Relaxed structures from a DFT study of CH3CCCCH3 adsorbed on Co/Si-terminated CoSi2(110)

They can include metastable forms and reference structures, such as a clean host or a free molecule. Learned potentials proposed many of the starting structures, and made any amorphous part.

A slab (C5Co30H6Si60), relaxed in rev-vdW-DF2 with the first 54 atoms held:
101
Lattice="11.3475 0 0 -3.7825 10.6985 0 0 0 25" pbc="T T F"
Co 0 0 6
Si 6.935 0.446 6
Si 9.456 1.337 6
Co 5.043 1.783 6
Si 0.63 2.229 6
Si 3.152 3.12 6
Co -1.261 3.566 6
Si 5.674 4.012 6
Si 8.195 4.904 6
Co 3.783 5.349 6
Si -0.63 5.795 6
Si 1.891 6.687 6
Co -2.522 7.132 6
Si 4.413 7.578 6
Si 6.935 8.47 6
Co 2.522 8.915 6
Si -1.891 9.361 6
Si 0.63 10.253 6
Si 1.261 0.446 7.891
Co 8.195 0.892 7.891
Si 3.783 1.337 7.891
Si 6.304 2.229 7.891
Co 1.891 2.675 7.891
Si 8.826 3.12 7.891
Si 0 4.012 7.891
Co 6.935 4.458 7.891
Si 2.522 4.904 7.891
Si 5.043 5.795 7.891
Co 0.63 6.241 7.891
Si 7.565 6.687 7.891
Si -1.261 7.578 7.891
Co 5.674 8.024 7.891
Si 1.261 8.47 7.891
Si 3.782 9.361 7.891
Co -0.63 9.807 7.891
Si 6.304 10.253 7.891
Co 0 0 9.783
Si 6.935 0.446 9.783
Si 9.456 1.337 9.783
Co 5.043 1.783 9.783
Si 0.63 2.229 9.783
Si 3.152 3.12 9.783
Co -1.261 3.566 9.783
Si 5.674 4.012 9.783
Si 8.195 4.904 9.783
Co 3.783 5.349 9.783
Si -0.63 5.795 9.783
Si 1.891 6.687 9.783
Co -2.522 7.132 9.783
Si 4.413 7.578 9.783
Si 6.935 8.47 9.783
Co 2.522 8.915 9.783
Si -1.891 9.361 9.783
Si 0.63 10.253 9.783
Co 1.838 2.673 11.647
Co 0.606 6.242 11.627
Co 5.637 7.993 11.612
Co -0.593 9.815 11.597
Si 1.284 0.425 11.68
Co 8.246 0.872 11.659
Si 3.77 1.359 11.68
Si 6.325 2.22 11.696
Si 8.819 3.116 11.684
Si -0.058 4.008 11.746
Co 6.971 4.482 11.731
Si 2.492 4.905 11.695
Si 5.002 5.784 11.703
Si 7.55 6.737 11.662
Si -1.263 7.602 11.681
Si 1.282 8.469 11.704
Si 3.773 9.362 11.708
Si 6.331 10.176 11.66
Si 9.633 1.103 13.527
Co 4.987 1.821 13.534
Si 5.574 4.027 13.462
Co -2.581 7.331 13.549
Co -3.643 10.441 13.526
Si 6.979 0.566 13.569
Si 0.614 2.126 13.587
Si 3.055 3.115 13.561
Co 9.967 3.491 13.642
Si 8.159 5.107 13.617
Co 3.707 5.355 13.578
Si -0.664 5.858 13.553
Si 1.791 6.695 13.573
Si 4.401 7.585 13.564
Si 6.714 8.374 13.627
Co 2.525 8.944 13.564
Si -1.593 9.428 13.643
Si 0.644 10.272 13.574
C 8.636 2.674 14.772
C 8.331 1.301 14.938
C 8.58 3.995 15.128
H 4.182 10.314 16.24
C 8.132 0.7 16.319
H 9.194 5.602 16.435
C 8.796 4.578 16.504
H 7.259 1.149 16.82
H 9.019 0.87 16.948
H 7.835 4.628 17.043
H 9.497 3.967 17.092

A slab (C5Co30H6Si60), relaxed in rev-vdW-DF2 with the first 54 atoms held:
101
Lattice="11.3475 0 0 -3.7825 10.6985 0 0 0 25" pbc="T T F"
Co 0 0 6
Si 6.935 0.446 6
Si 9.456 1.337 6
Co 5.043 1.783 6
Si 0.63 2.229 6
Si 3.152 3.12 6
Co -1.261 3.566 6
Si 5.674 4.012 6
Si 8.195 4.904 6
Co 3.783 5.349 6
Si -0.63 5.795 6
Si 1.891 6.687 6
Co -2.522 7.132 6
Si 4.413 7.578 6
Si 6.935 8.47 6
Co 2.522 8.915 6
Si -1.891 9.361 6
Si 0.63 10.253 6
Si 1.261 0.446 7.891
Co 8.195 0.892 7.891
Si 3.783 1.337 7.891
Si 6.304 2.229 7.891
Co 1.891 2.675 7.891
Si 8.826 3.12 7.891
Si 0 4.012 7.891
Co 6.935 4.458 7.891
Si 2.522 4.904 7.891
Si 5.043 5.795 7.891
Co 0.63 6.241 7.891
Si 7.565 6.687 7.891
Si -1.261 7.578 7.891
Co 5.674 8.024 7.891
Si 1.261 8.47 7.891
Si 3.782 9.361 7.891
Co -0.63 9.807 7.891
Si 6.304 10.253 7.891
Co 0 0 9.783
Si 6.935 0.446 9.783
Si 9.456 1.337 9.783
Co 5.043 1.783 9.783
Si 0.63 2.229 9.783
Si 3.152 3.12 9.783
Co -1.261 3.566 9.783
Si 5.674 4.012 9.783
Si 8.195 4.904 9.783
Co 3.783 5.349 9.783
Si -0.63 5.795 9.783
Si 1.891 6.687 9.783
Co -2.522 7.132 9.783
Si 4.413 7.578 9.783
Si 6.935 8.47 9.783
Co 2.522 8.915 9.783
Si -1.891 9.361 9.783
Si 0.63 10.253 9.783
Co 1.906 2.667 11.605
Co 6.921 4.44 11.605
Co 0.632 6.221 11.631
Co 5.688 7.999 11.641
Si 1.265 8.433 11.641
Si 3.804 9.333 11.645
Si 1.254 0.459 11.681
Co 8.13 0.897 11.733
Si 8.823 3.142 11.682
Si 0.003 3.993 11.685
Si 2.542 4.902 11.693
Si 5.026 5.776 11.694
Si 7.584 6.664 11.691
Si -1.254 7.576 11.672
Co -0.581 9.846 11.727
Si 6.289 10.242 11.663
Si 3.824 1.378 11.776
Si 6.238 2.236 11.779
Si 9.546 1.369 13.432
Si -1.958 9.306 13.441
Co -1.253 3.591 13.542
Si 8.148 4.884 13.547
Si -0.604 5.818 13.514
Si 1.915 6.686 13.523
Si 4.375 7.559 13.508
Si 6.931 8.467 13.517
Co 2.519 8.909 13.472
Co 7.552 10.693 13.528
Si 6.947 0.389 13.644
Si 0.664 2.267 13.56
Si 3.005 3.164 13.554
Si 5.755 4.139 13.557
Co 3.788 5.322 13.593
Co -2.513 7.108 13.556
Si 0.645 10.195 13.649
Co 4.975 1.958 13.835
C 4.084 0.566 15.232
C 6.55 1.436 15.227
H 1.943 0.446 15.57
C 5.267 1.143 15.567
H 8.296 2.681 15.563
C 2.878 0.553 16.135
C 7.495 2.188 16.128
H 2.826 1.474 16.735
H 6.959 2.947 16.717
H 7.966 1.471 16.821
H -0.826 10.389 16.817

A slab (C5Co30H6Si60), relaxed in rev-vdW-DF2 with the first 54 atoms held:
101
Lattice="11.3475 0 0 -3.7825 10.6985 0 0 0 25" pbc="T T F"
Co 0 0 6
Si 6.935 0.446 6
Si 9.456 1.337 6
Co 5.043 1.783 6
Si 0.63 2.229 6
Si 3.152 3.12 6
Co -1.261 3.566 6
Si 5.674 4.012 6
Si 8.195 4.904 6
Co 3.783 5.349 6
Si -0.63 5.795 6
Si 1.891 6.687 6
Co -2.522 7.132 6
Si 4.413 7.578 6
Si 6.935 8.47 6
Co 2.522 8.915 6
Si -1.891 9.361 6
Si 0.63 10.253 6
Si 1.261 0.446 7.891
Co 8.195 0.892 7.891
Si 3.783 1.337 7.891
Si 6.304 2.229 7.891
Co 1.891 2.675 7.891
Si 8.826 3.12 7.891
Si 0 4.012 7.891
Co 6.935 4.458 7.891
Si 2.522 4.904 7.891
Si 5.043 5.795 7.891
Co 0.63 6.241 7.891
Si 7.565 6.687 7.891
Si -1.261 7.578 7.891
Co 5.674 8.024 7.891
Si 1.261 8.47 7.891
Si 3.782 9.361 7.891
Co -0.63 9.807 7.891
Si 6.304 10.253 7.891
Co 0 0 9.783
Si 6.935 0.446 9.783
Si 9.456 1.337 9.783
Co 5.043 1.783 9.783
Si 0.63 2.229 9.783
Si 3.152 3.12 9.783
Co -1.261 3.566 9.783
Si 5.674 4.012 9.783
Si 8.195 4.904 9.783
Co 3.783 5.349 9.783
Si -0.63 5.795 9.783
Si 1.891 6.687 9.783
Co -2.522 7.132 9.783
Si 4.413 7.578 9.783
Si 6.935 8.47 9.783
Co 2.522 8.915 9.783
Si -1.891 9.361 9.783
Si 0.63 10.253 9.783
Co 8.153 0.881 11.609
Co 1.928 2.677 11.588
Co 0.619 6.217 11.605
Co -0.661 9.79 11.636
Si 1.268 0.465 11.681
Si 3.794 1.313 11.692
Si 6.284 2.225 11.699
Si 8.848 3.062 11.665
Si 0.028 3.981 11.675
Si 2.527 4.913 11.681
Si 5.062 5.8 11.678
Si 7.585 6.703 11.728
Si -1.278 7.559 11.719
Co 5.707 8.063 11.712
Si 1.232 8.448 11.689
Si 3.745 9.361 11.694
Si 6.281 10.307 11.675
Co 6.992 4.475 11.762
Si 4.307 7.535 13.396
Co -0.06 0.267 13.522
Si 6.924 0.411 13.545
Co -1.159 3.327 13.528
Si 5.599 3.977 13.488
Co 3.754 5.344 13.541
Si -0.586 5.686 13.521
Si 9.218 1.242 13.646
Co 5.032 1.737 13.561
Si 0.911 2.336 13.644
Si 3.158 3.099 13.561
Si 8.337 4.706 13.64
Si 1.786 6.634 13.582
Co 8.822 7.103 13.627
Si 6.941 8.691 13.611
Co 2.458 8.88 13.562
Si -1.954 9.423 13.577
Si 0.53 10.202 13.565
C 7.386 6.951 15.012
C 8.182 5.835 15.16
C 6.459 7.893 15.238
H 4.633 8.66 16.11
H -1.507 4.922 16.232
C 8.966 5.56 16.426
C 5.524 8.081 16.394
H 5.198 7.114 16.808
H -2.04 6.496 16.894
H 8.316 5.031 17.143
H 6.039 8.64 17.193

A slab (C5Co30H6Si60), relaxed in rev-vdW-DF2 with the first 54 atoms held:
101
Lattice="11.3475 0 0 -3.7825 10.6985 0 0 0 25" pbc="T T F"
Co 0 0 6
Si 6.935 0.446 6
Si 9.456 1.337 6
Co 5.043 1.783 6
Si 0.63 2.229 6
Si 3.152 3.12 6
Co -1.261 3.566 6
Si 5.674 4.012 6
Si 8.195 4.904 6
Co 3.783 5.349 6
Si -0.63 5.795 6
Si 1.891 6.687 6
Co -2.522 7.132 6
Si 4.413 7.578 6
Si 6.935 8.47 6
Co 2.522 8.915 6
Si -1.891 9.361 6
Si 0.63 10.253 6
Si 1.261 0.446 7.891
Co 8.195 0.892 7.891
Si 3.783 1.337 7.891
Si 6.304 2.229 7.891
Co 1.891 2.675 7.891
Si 8.826 3.12 7.891
Si 0 4.012 7.891
Co 6.935 4.458 7.891
Si 2.522 4.904 7.891
Si 5.043 5.795 7.891
Co 0.63 6.241 7.891
Si 7.565 6.687 7.891
Si -1.261 7.578 7.891
Co 5.674 8.024 7.891
Si 1.261 8.47 7.891
Si 3.782 9.361 7.891
Co -0.63 9.807 7.891
Si 6.304 10.253 7.891
Co 0 0 9.783
Si 6.935 0.446 9.783
Si 9.456 1.337 9.783
Co 5.043 1.783 9.783
Si 0.63 2.229 9.783
Si 3.152 3.12 9.783
Co -1.261 3.566 9.783
Si 5.674 4.012 9.783
Si 8.195 4.904 9.783
Co 3.783 5.349 9.783
Si -0.63 5.795 9.783
Si 1.891 6.687 9.783
Co -2.522 7.132 9.783
Si 4.413 7.578 9.783
Si 6.935 8.47 9.783
Co 2.522 8.915 9.783
Si -1.891 9.361 9.783
Si 0.63 10.253 9.783
Co 8.211 0.882 11.61
Co 6.899 4.481 11.647
Co 5.67 8.029 11.612
Si 1.273 0.436 11.662
Si 3.81 1.304 11.67
Si 6.327 2.238 11.657
Co 1.937 2.664 11.714
Si 8.783 3.126 11.65
Si -0.059 3.991 11.721
Si 2.555 4.897 11.709
Si 5.004 5.814 11.733
Co 0.603 6.192 11.719
Si 7.563 6.7 11.687
Si -1.277 7.576 11.676
Si 1.277 8.469 11.675
Si 3.782 9.361 11.689
Co -0.622 9.786 11.672
Si 6.316 10.26 11.687
Si 1.896 6.782 13.433
Co -0.011 0.059 13.531
Si 7 0.449 13.532
Si 9.411 1.38 13.55
Co 5.128 1.772 13.505
Si 0.598 2.284 13.516
Si 3.298 3.095 13.539
Co -2.522 7.144 13.54
Si 6.934 8.495 13.533
Si -1.956 9.374 13.527
Si 0.706 10.274 13.491
Co 9.915 3.574 13.616
Si 5.681 4.036 13.575
Si 8.111 4.949 13.573
Si 4.521 7.662 13.564
Co 2.563 8.919 13.582
Co 3.757 5.472 13.651
Si -0.627 5.855 13.691
C 0.988 3.732 14.724
C 2.341 3.961 14.921
C -0.224 4.511 14.996
H 3.75 5.539 15.653
C 2.948 4.828 15.998
C -0.798 4.612 16.394
H -1.724 5.206 16.407
H 2.193 5.437 16.516
H 3.473 4.189 16.729
H -1.024 3.611 16.798
H -0.075 5.087 17.081

A slab (C5Co30H6Si60), relaxed in rev-vdW-DF2 with the first 54 atoms held:
101
Lattice="11.3475 0 0 -3.7825 10.6985 0 0 0 25" pbc="T T F"
Co 0 0 6
Si 6.935 0.446 6
Si 9.456 1.337 6
Co 5.043 1.783 6
Si 0.63 2.229 6
Si 3.152 3.12 6
Co -1.261 3.566 6
Si 5.674 4.012 6
Si 8.195 4.904 6
Co 3.783 5.349 6
Si -0.63 5.795 6
Si 1.891 6.687 6
Co -2.522 7.132 6
Si 4.413 7.578 6
Si 6.935 8.47 6
Co 2.522 8.915 6
Si -1.891 9.361 6
Si 0.63 10.253 6
Si 1.261 0.446 7.891
Co 8.195 0.892 7.891
Si 3.783 1.337 7.891
Si 6.304 2.229 7.891
Co 1.891 2.675 7.891
Si 8.826 3.12 7.891
Si 0 4.012 7.891
Co 6.935 4.458 7.891
Si 2.522 4.904 7.891
Si 5.043 5.795 7.891
Co 0.63 6.241 7.891
Si 7.565 6.687 7.891
Si -1.261 7.578 7.891
Co 5.674 8.024 7.891
Si 1.261 8.47 7.891
Si 3.782 9.361 7.891
Co -0.63 9.807 7.891
Si 6.304 10.253 7.891
Co 0 0 9.783
Si 6.935 0.446 9.783
Si 9.456 1.337 9.783
Co 5.043 1.783 9.783
Si 0.63 2.229 9.783
Si 3.152 3.12 9.783
Co -1.261 3.566 9.783
Si 5.674 4.012 9.783
Si 8.195 4.904 9.783
Co 3.783 5.349 9.783
Si -0.63 5.795 9.783
Si 1.891 6.687 9.783
Co -2.522 7.132 9.783
Si 4.413 7.578 9.783
Si 6.935 8.47 9.783
Co 2.522 8.915 9.783
Si -1.891 9.361 9.783
Si 0.63 10.253 9.783
Co 8.132 0.88 11.619
Co 0.581 6.201 11.616
Co 5.715 8.043 11.597
Si 1.274 0.475 11.697
Si 3.756 1.319 11.668
Si 6.27 2.232 11.715
Co 1.93 2.731 11.656
Si 8.822 3.085 11.699
Si -0.016 3.979 11.711
Co 6.937 4.456 11.677
Si 2.509 4.968 11.668
Si 5.072 5.822 11.676
Si 7.587 6.693 11.705
Si -1.265 7.569 11.704
Si 1.263 8.399 11.676
Si 3.791 9.338 11.689
Co -0.61 9.78 11.663
Si 6.269 10.287 11.665
Co 11.178 0.17 13.518
Si 3.209 3.397 13.537
Si 8.27 4.851 13.544
Co 3.748 5.648 13.525
Co -2.5 7.145 13.547
Co 2.643 8.648 13.536
Si 0.782 10.055 13.547
Si 6.871 0.361 13.594
Co 4.87 1.718 13.579
Si 0.87 2.202 13.602
Co 10.135 3.356 13.581
Si 5.619 4.037 13.571
Si -0.646 5.695 13.587
Si 1.656 6.579 13.627
Si 6.993 8.563 13.571
Si -1.934 9.56 13.602
Si 9.146 1.24 13.672
Si 4.74 7.723 13.669
C 3.341 1.163 14.612
C 2.437 2.267 14.906
C -0.572 10.427 14.875
C 2.036 2.635 16.324
H 1.386 3.523 16.318
H -0.627 8.789 16.286
C -0.643 9.89 16.296
H 1.489 1.816 16.816
H -1.564 10.212 16.806
H 2.93 2.865 16.925
H 0.22 10.242 16.884
